Relaxed point defects in In4As3P (Pmm2)

Each is one defect in a periodic cell, named by the atoms that it adds and removes. Nearby atoms may have rearranged, and its site needn't be the most stable one. Unless it was free, the lattice is the bulk crystal's, which may come from another functional.

One interstitial Ga atom (As18GaIn24P6, charge +3), relaxed in HSE06:
49
Lattice="0 8.5309 -6.0316 0 8.5309 6.0316 12.7926 0 0" pbc="T T T"
As 6.48 8.527 -4.476
As 10.591 8.535 -4.483
As 2.136 8.533 -4.44
In 6.287 6.219 -3.039
In 10.765 6.221 -3.044
In 2.132 6.303 -3.044
Ga 8.535 8.529 -2.981
In 2.138 10.76 -3.044
In 6.297 10.845 -3.042
In 10.771 10.844 -3.039
As 8.529 2.219 -1.557
As 8.524 6.405 -1.555
As 8.533 10.662 -1.551
As 8.53 14.845 -1.553
As 4.271 2.176 -1.475
As 12.79 2.173 -1.479
As 0.032 6.369 -1.492
As 4.227 6.369 -1.489
As 0.041 10.691 -1.492
As 4.236 10.693 -1.493
As 0.004 14.886 -1.476
As 4.267 14.887 -1.476
In 0.03 8.528 -0.029
In 4.24 8.532 -0.03
In 8.539 4.194 0.144
In 0.041 4.275 0.074
In 4.228 4.278 0.076
In 0.04 12.781 0.075
In 4.225 12.782 0.077
In 8.528 12.864 0.142
In 8.531 8.532 0.164
P 2.135 4.298 1.528
P 6.381 4.33 1.47
P 10.688 4.33 1.478
As 2.135 8.532 1.522
As 6.339 8.531 1.533
As 10.723 8.531 1.533
P 6.373 12.736 1.474
P 10.683 12.737 1.472
P 2.131 12.762 1.531
In 2.135 6.373 3.012
In 6.366 6.363 3.007
In 10.695 6.366 3.01
In 2.135 10.686 3.016
In 6.365 10.699 3.003
In 10.693 10.7 3.003
In 8.534 8.532 5.842
In 0.118 8.53 5.97
In 4.151 8.53 5.968

One interstitial Ga atom (As18GaIn24P6, charge +2, atomic moments summing to 0.7 μB), relaxed in HSE06:
49
Lattice="0 8.5309 -6.0316 0 8.5309 6.0316 12.7926 0 0" pbc="T T T"
As 2.133 8.532 -4.475
As 6.407 8.53 -4.521
As 10.657 8.535 -4.523
In 2.132 6.326 -3.044
In 6.309 6.255 -3.029
In 10.752 6.257 -3.031
Ga 8.531 8.528 -3.003
In 2.138 10.736 -3.043
In 6.308 10.807 -3.033
In 10.755 10.808 -3.032
As 0.007 2.177 -1.493
As 4.26 2.178 -1.498
As 8.528 2.205 -1.548
As 0.034 6.369 -1.482
As 4.231 6.37 -1.484
As 8.529 6.372 -1.504
As 0.038 10.691 -1.486
As 4.236 10.694 -1.483
As 8.533 10.685 -1.509
As 0.013 14.885 -1.498
As 4.261 14.886 -1.492
As 8.531 14.859 -1.54
In 0.022 8.53 -0.018
In 4.247 8.53 -0.019
In 8.534 4.206 0.132
In 0.032 4.266 0.078
In 4.238 4.267 0.073
In 8.535 8.529 0.142
In 0.029 12.794 0.072
In 4.235 12.795 0.078
In 8.529 12.847 0.128
P 2.137 4.278 1.521
P 6.379 4.305 1.487
P 10.684 4.306 1.49
As 2.135 8.532 1.526
As 6.351 8.53 1.541
As 10.713 8.533 1.546
P 2.13 12.784 1.521
P 6.38 12.76 1.486
P 10.68 12.761 1.486
In 2.14 6.358 2.997
In 6.373 6.353 3.007
In 10.689 6.355 3.009
In 2.132 10.704 2.998
In 6.37 10.709 3.001
In 10.689 10.714 3.006
In 8.533 8.534 5.873
In 0.084 8.528 5.965
In 4.182 8.533 5.966

One interstitial Ga atom (As18GaIn24P6, charge -1), loosely relaxed in HSE06:
49
Lattice="0 8.5309 -6.0316 0 8.5309 6.0316 12.7926 0 0" pbc="T T T"
As 10.719 8.422 -4.516
As 6.405 8.531 -4.501
As 2.18 8.571 -4.473
In 9.41 10.823 -3.979
In 10.727 6.247 -2.993
In 2.155 6.361 -3.042
In 6.376 6.37 -3.015
In 6.417 10.737 -3.041
In 2.099 10.712 -2.929
Ga 10.665 9.061 -1.813
As 0.017 2.2 -1.456
As 8.554 2.199 -1.467
As 0.079 6.414 -1.467
As 4.264 6.396 -1.472
As 8.519 6.492 -1.523
As 4.282 10.701 -1.47
As 12.693 10.731 -1.538
As 8.563 14.865 -1.497
As 4.304 2.209 -1.445
As 0.054 14.9 -1.423
As 4.27 14.885 -1.411
As 8.471 10.638 -1.336
In 0.07 0.031 0.016
In 4.29 0.028 0.009
In 8.567 4.415 0.028
In 4.292 8.549 0.021
In 0.177 8.62 0.041
In 8.545 17.034 -0.018
In 0.082 4.326 0.102
In 4.267 4.319 0.133
In 0.051 12.75 0.105
In 4.286 12.773 0.14
In 8.579 12.8 0.133
In 8.475 8.507 0.228
P 6.407 4.314 1.5
P 10.751 4.426 1.452
P 10.714 12.743 1.545
P 6.421 12.816 1.549
P 2.168 4.24 1.576
As 2.225 8.522 1.638
As 10.761 8.518 1.553
P 2.166 12.777 1.564
As 6.327 8.503 1.672
In 10.674 10.674 3.028
In 6.432 10.751 3.043
In 2.164 6.306 3.064
In 6.376 6.292 3.084
In 10.741 6.364 3.05
In 2.166 10.726 3.084
